Relaxed crystal structures

K2Co3V2O8(OH)2 (C2/m), relaxed in r2SCAN+U:
{"group": "C2/m", "cell": {"a": 15.1, "b": 5.97, "c": 5.251, "beta": 104.73}, "sites": [["K", "4i", 0.2352, 0, 0.2949], ["Co", "2a", 0, 0, 0], ["Co", "4h", 0, 0.261, 0.5], ["V", "4i", 0.3818, 0, 0.9111], ["O", "4i", 0.0704, 0, 0.7158], ["O", "4i", 0.2665, 0, 0.8212], ["O", "4i", 0.4174, 0, 0.2534], ["O", "8j", 0.0823, 0.2613, 0.2223], ["H", "4i", 0.1369, 0, 0.7523]]}

KCoO2 (P3221), relaxed in r2SCAN+U:
{"group": "P3_221", "cell": {"a": 5.714, "c": 6.564}, "sites": [["Co", "3a", 0.4281, 0, "2/3"], ["K", "3b", 0.3432, 0, "1/6"], ["O", "6c", 0.4376, 0.2733, 0.8057]]}

K3Co4O8 (P-4), relaxed in r2SCAN+U:
{"group": "P-4", "cell": {"a": 5.668, "c": 7.475}, "sites": [["Co", "1a", 0, 0, 0], ["Co", "1d", 0.5, 0.5, 0.5], ["Co", "2g", 0, 0.5, 0.2574], ["K", "1c", 0.5, 0.5, 0], ["K", "2g", 0, 0.5, 0.7172], ["O", "4h", 0.1184, 0.2458, 0.1207], ["O", "4h", 0.6143, 0.7425, 0.6351]]}
